Relaxed structures from a DFT study of Si on Al's site in Al2O3 (R-3c)

They can include metastable forms, forms that only their symmetry keeps from distorting, and reference structures, such as a clean host or a free molecule. Many lattices were held, and may come from another functional. Learned potentials proposed many of the starting structures, and made any amorphous part.

A supercell with the defect (31 Al, 48 O and 1 Si atoms, charge -1), relaxed in r2SCAN:
80
Lattice="4.7596 8.2438 0 9.5191 0 0 4.7596 -2.7479 -8.6642" pbc="T T T"
Al 16.658 4.122 -8.475
Al 9.52 0.005 -8.431
Al 14.273 -0.001 -8.431
Al 11.902 4.119 -8.431
O 5.596 -1.37 -7.674
O 7.912 -0.039 -7.673
O 12.665 5.534 -7.672
O 10.437 -1.376 -7.579
O 12.61 -0.107 -7.582
O 10.258 1.499 -7.582
O 15.01 1.486 -7.579
O 12.824 2.732 -7.583
O 8.06 2.756 -7.592
O 10.247 4.014 -7.578
O 15.013 4.007 -7.592
O 17.379 5.606 -7.592
Al 7.169 1.299 -6.788
Al 14.197 5.507 -6.789
Al 9.569 5.561 -6.789
Al 11.898 1.375 -6.747
Al 11.887 -1.388 -6.281
Al 14.296 2.746 -6.281
Al 9.511 2.765 -6.281
O 4.026 -1.49 -5.419
O 8.782 -1.45 -5.419
O 6.383 0.086 -5.42
O 11.17 0.111 -5.42
O 8.596 1.38 -5.418
O 13.358 1.375 -5.419
O 6.421 2.617 -5.416
O 11.169 2.636 -5.419
O 13.555 4.232 -5.419
O 8.801 4.252 -5.416
O 11.012 5.485 -5.421
O 15.716 5.497 -5.415
Si 7.139 -1.374 -4.925
Al 7.139 4.122 -4.595
Al 4.679 0.006 -4.522
Al 9.564 0.067 -4.521
Al 11.934 4.05 -4.522
Al 7.153 1.449 -4.065
Al 11.898 1.375 -4.094
Al 14.336 5.447 -4.065
Al 9.446 5.471 -4.066
O 5.491 1.247 -3.258
O 7.898 2.908 -3.258
O 5.705 4.072 -3.259
O 10.452 4.133 -3.26
O 7.812 5.389 -3.258
O 14.991 6.988 -3.259
O 3.248 0.021 -3.249
O 8.153 0.202 -3.164
O 10.291 1.298 -3.249
O 12.636 2.805 -3.249
O 12.755 5.204 -3.166
O 10.026 6.964 -3.167
Al 11.898 6.871 -2.567
Al 4.755 2.719 -2.388
Al 9.546 2.76 -2.388
Al 7.115 6.888 -2.388
Al 4.725 -0.012 -1.875
Al 9.525 0.036 -1.875
Al 7.139 4.122 -1.931
Al 11.927 4.099 -1.876
O 1.644 -0.117 -1.083
O 6.407 -0.116 -1.105
O 4.039 1.483 -1.083
O 8.774 1.528 -1.09
O 6.233 2.741 -1.091
O 10.976 2.757 -1.083
O 4.075 4.004 -1.09
O 8.789 4.027 -1.091
O 6.396 5.598 -1.091
O 11.175 5.606 -1.105
O 8.57 6.836 -1.089
O 13.357 6.876 -1.104
Al 7.137 1.367 -0.249
Al 4.754 5.502 -0.249
Al 9.526 5.498 -0.249
Al 2.379 1.375 -0.036

A supercell with the defect (31 Al, 48 O and 1 Si atoms, charge -1), relaxed in HSE06:
80
Lattice="4.7596 8.2438 0 9.5191 0 0 4.7596 -2.7479 -8.6642" pbc="T T T"
Al 16.658 4.122 -8.473
Al 9.52 0.006 -8.431
Al 14.272 -0.001 -8.432
Al 11.903 4.118 -8.432
O 5.595 -1.37 -7.677
O 7.913 -0.039 -7.677
O 12.666 5.533 -7.677
O 10.435 -1.376 -7.578
O 12.609 -0.107 -7.583
O 10.259 1.501 -7.583
O 15.011 1.485 -7.578
O 12.826 2.731 -7.584
O 8.062 2.757 -7.593
O 10.247 4.016 -7.577
O 15.013 4.006 -7.593
O 17.378 5.607 -7.593
Al 7.172 1.298 -6.79
Al 14.194 5.505 -6.79
Al 9.568 5.564 -6.79
Al 11.898 1.375 -6.749
Al 11.886 -1.388 -6.281
Al 14.297 2.744 -6.281
Al 9.513 2.766 -6.281
O 4.025 -1.491 -5.421
O 8.774 -1.452 -5.413
O 6.388 0.08 -5.413
O 11.169 0.111 -5.42
O 8.597 1.381 -5.42
O 13.358 1.374 -5.42
O 6.422 2.616 -5.417
O 11.17 2.637 -5.42
O 13.556 4.231 -5.421
O 8.802 4.253 -5.416
O 11.015 5.493 -5.414
O 15.714 5.496 -5.416
Si 7.139 -1.374 -4.91
Al 7.139 4.122 -4.597
Al 4.678 0.005 -4.521
Al 9.563 0.069 -4.521
Al 11.935 4.05 -4.522
Al 7.153 1.45 -4.063
Al 11.898 1.375 -4.094
Al 14.337 5.447 -4.064
Al 9.446 5.471 -4.064
O 3.247 0.022 -3.25
O 5.491 1.248 -3.259
O 7.898 2.909 -3.259
O 5.706 4.071 -3.26
O 10.452 4.133 -3.26
O 7.811 5.388 -3.258
O 14.991 6.988 -3.259
O 8.157 0.205 -3.167
O 10.292 1.299 -3.25
O 12.636 2.804 -3.25
O 12.756 5.2 -3.168
O 10.021 6.966 -3.169
Al 11.898 6.871 -2.56
Al 4.755 2.718 -2.39
Al 9.547 2.76 -2.39
Al 7.115 6.889 -2.39
Al 4.724 -0.012 -1.875
Al 9.526 0.037 -1.874
Al 7.139 4.122 -1.93
Al 11.927 4.098 -1.875
O 1.644 -0.118 -1.085
O 6.406 -0.116 -1.105
O 4.04 1.483 -1.085
O 8.773 1.528 -1.091
O 6.233 2.741 -1.091
O 10.975 2.758 -1.085
O 4.076 4.004 -1.091
O 8.79 4.027 -1.091
O 6.396 5.598 -1.091
O 11.175 5.606 -1.106
O 8.57 6.835 -1.091
O 13.356 6.876 -1.105
Al 7.136 1.367 -0.25
Al 4.754 5.502 -0.25
Al 9.527 5.498 -0.251
Al 2.379 1.375 -0.036

A supercell with the defect (31 Al, 48 O and 1 Si atoms, charge -1), relaxed in PBEsol:
80
Lattice="4.7596 8.2438 0 9.5191 0 0 4.7596 -2.7479 -8.6642" pbc="T T T"
Al 16.658 4.122 -8.467
Al 9.52 0.005 -8.428
Al 14.273 0 -8.428
Al 11.902 4.118 -8.428
O 5.6 -1.368 -7.667
O 7.912 -0.044 -7.667
O 12.662 5.537 -7.667
O 10.442 -1.376 -7.582
O 12.611 -0.108 -7.581
O 10.257 1.5 -7.582
O 15.007 1.491 -7.582
O 12.825 2.733 -7.582
O 8.059 2.755 -7.591
O 10.244 4.01 -7.582
O 15.012 4.008 -7.59
O 17.381 5.606 -7.59
Al 7.166 1.3 -6.79
Al 14.199 5.509 -6.79
Al 9.569 5.558 -6.79
Al 11.898 1.375 -6.748
Al 11.89 -1.388 -6.278
Al 14.295 2.749 -6.278
Al 9.51 2.762 -6.278
O 4.029 -1.493 -5.416
O 8.796 -1.45 -5.431
O 6.375 0.096 -5.432
O 11.173 0.111 -5.419
O 8.594 1.379 -5.416
O 13.356 1.378 -5.418
O 6.421 2.616 -5.419
O 11.168 2.633 -5.419
O 13.556 4.235 -5.417
O 8.801 4.251 -5.419
O 11.007 5.473 -5.432
O 15.716 5.496 -5.418
Si 7.139 -1.374 -4.924
Al 7.139 4.122 -4.599
Al 4.683 0.006 -4.525
Al 9.562 0.064 -4.525
Al 11.932 4.054 -4.526
Al 7.15 1.445 -4.066
Al 11.898 1.375 -4.092
Al 9.451 5.47 -4.067
Al 14.335 5.452 -4.066
O 5.489 1.246 -3.256
O 7.897 2.908 -3.26
O 5.705 4.072 -3.261
O 10.454 4.132 -3.257
O 7.812 5.388 -3.259
O 14.991 6.99 -3.256
O 3.253 0.021 -3.247
O 8.147 0.193 -3.162
O 10.288 1.294 -3.246
O 12.633 2.81 -3.246
O 12.751 5.214 -3.163
O 10.036 6.963 -3.164
Al 11.898 6.871 -2.551
Al 4.755 2.722 -2.39
Al 9.544 2.758 -2.39
Al 7.118 6.887 -2.39
Al 4.724 -0.008 -1.872
Al 9.529 0.036 -1.872
Al 7.139 4.122 -1.93
Al 11.924 4.097 -1.872
O 1.649 -0.116 -1.081
O 6.407 -0.118 -1.104
O 4.035 1.486 -1.081
O 8.773 1.527 -1.091
O 6.231 2.742 -1.091
O 10.975 2.752 -1.08
O 4.076 4.004 -1.091
O 8.79 4.025 -1.092
O 6.397 5.599 -1.092
O 11.176 5.608 -1.105
O 8.571 6.834 -1.09
O 13.354 6.876 -1.103
Al 7.137 1.367 -0.25
Al 4.754 5.502 -0.25
Al 9.527 5.498 -0.25
Al 2.379 1.375 -0.038

A supercell with the defect (31 Al, 48 O and 1 Si atoms, charge -1), relaxed in RPBE:
80
Lattice="4.7596 8.2438 0 9.5191 0 0 4.7596 -2.7479 -8.6642" pbc="T T T"
Al 16.658 4.122 -8.471
Al 9.52 0.005 -8.427
Al 14.273 -0.001 -8.427
Al 11.902 4.119 -8.427
O 5.6 -1.365 -7.662
O 7.914 -0.045 -7.661
O 12.659 5.536 -7.662
O 10.438 -1.376 -7.582
O 12.613 -0.104 -7.581
O 10.259 1.496 -7.581
O 15.01 1.487 -7.582
O 12.821 2.733 -7.582
O 8.055 2.755 -7.591
O 10.246 4.014 -7.582
O 15.015 4.012 -7.59
O 17.383 5.602 -7.59
Al 7.167 1.3 -6.791
Al 14.199 5.509 -6.791
Al 9.569 5.559 -6.791
Al 11.898 1.375 -6.748
Al 11.89 -1.388 -6.278
Al 14.295 2.749 -6.278
Al 9.51 2.762 -6.279
O 4.027 -1.49 -5.417
O 8.792 -1.443 -5.436
O 6.372 0.09 -5.437
O 11.17 0.107 -5.419
O 8.597 1.379 -5.417
O 13.361 1.377 -5.418
O 6.419 2.62 -5.419
O 11.166 2.637 -5.419
O 8.799 4.248 -5.419
O 13.554 4.232 -5.417
O 11.014 5.473 -5.438
O 15.719 5.497 -5.419
Si 7.139 -1.374 -4.927
Al 7.139 4.122 -4.599
Al 4.684 0.005 -4.525
Al 9.561 0.063 -4.525
Al 11.932 4.055 -4.526
Al 7.15 1.446 -4.067
Al 11.898 1.375 -4.093
Al 9.451 5.47 -4.068
Al 14.335 5.452 -4.068
O 5.492 1.248 -3.257
O 7.9 2.904 -3.26
O 5.701 4.071 -3.261
O 10.451 4.134 -3.258
O 7.813 5.392 -3.26
O 14.992 6.987 -3.258
O 3.249 0.02 -3.247
O 8.142 0.195 -3.161
O 10.289 1.298 -3.246
O 12.636 2.807 -3.246
O 12.754 5.218 -3.161
O 10.037 6.958 -3.162
Al 11.898 6.871 -2.562
Al 4.755 2.721 -2.389
Al 9.545 2.759 -2.389
Al 7.117 6.888 -2.389
Al 4.725 -0.008 -1.871
Al 9.529 0.035 -1.871
Al 7.139 4.122 -1.93
Al 11.924 4.097 -1.871
O 1.647 -0.111 -1.081
O 6.406 -0.114 -1.104
O 4.031 1.482 -1.08
O 8.772 1.524 -1.089
O 6.235 2.741 -1.091
O 10.98 2.751 -1.08
O 4.073 4.007 -1.089
O 8.789 4.029 -1.092
O 6.395 5.596 -1.092
O 11.174 5.604 -1.105
O 8.574 6.835 -1.088
O 13.358 6.876 -1.104
Al 7.136 1.366 -0.25
Al 4.754 5.503 -0.25
Al 9.528 5.498 -0.25
Al 2.379 1.375 -0.035
